Relaxed point defects in La3SbN2 (P-3m1)

Each is one defect in a periodic cell, named by the atoms that it adds and removes. Nearby atoms may have rearranged, and its site needn't be the most stable one. Unless it was free, the lattice is the bulk crystal's, which may come from another functional.

One N vacancy (La27N17Sb9), relaxed in r2SCAN:
53
Lattice="11.4285 0 0 -5.7143 9.8974 0 22.8571 13.1965 10.8758" pbc="T T T"
La 5.714 3.297 0.025
La 3.808 6.599 0.025
La 7.621 6.599 0.025
N 0 8.798 1.503
N 3.775 2.18 1.606
N 7.654 2.18 1.606
N 1.87 5.478 1.606
N 5.714 5.499 1.623
N 9.558 5.478 1.606
N 3.81 8.838 1.606
N 7.619 8.838 1.606
La 9.523 7.697 2.831
La 13.334 7.697 2.831
La 11.429 10.998 2.831
La 7.619 4.399 2.938
La 15.238 4.399 2.938
La 5.714 7.698 2.938
La 11.429 4.591 3.051
La 3.643 10.901 3.051
La 7.785 10.901 3.051
Sb 15.16 6.643 5.398
Sb 19.125 6.643 5.398
Sb 17.143 9.89 5.445
Sb 11.429 13.107 5.398
Sb 15.232 13.2 5.445
Sb 19.054 13.2 5.445
Sb 11.429 6.943 5.471
Sb 9.822 9.725 5.471
Sb 13.035 9.725 5.471
La 17.143 12.097 7.916
La 20.943 12.079 7.929
La 24.772 12.079 7.929
La 15.258 15.396 7.929
La 19.027 15.396 7.929
La 22.857 15.396 7.888
La 13.344 18.712 7.929
La 20.942 18.712 7.929
La 17.143 18.695 8.181
N 20.962 14.302 9.23
N 24.752 14.302 9.23
N 28.571 14.295 9.244
N 22.857 17.585 9.23
N 20.953 20.895 9.244
N 24.761 20.895 9.244
N 19.114 17.557 9.375
N 26.6 17.557 9.375
N 17.143 20.971 9.375
La 26.666 13.197 10.833
La 30.476 13.197 10.833
La 20.888 16.533 10.838
La 24.827 16.533 10.838
La 22.857 19.795 10.833
La 17.143 23.019 10.838
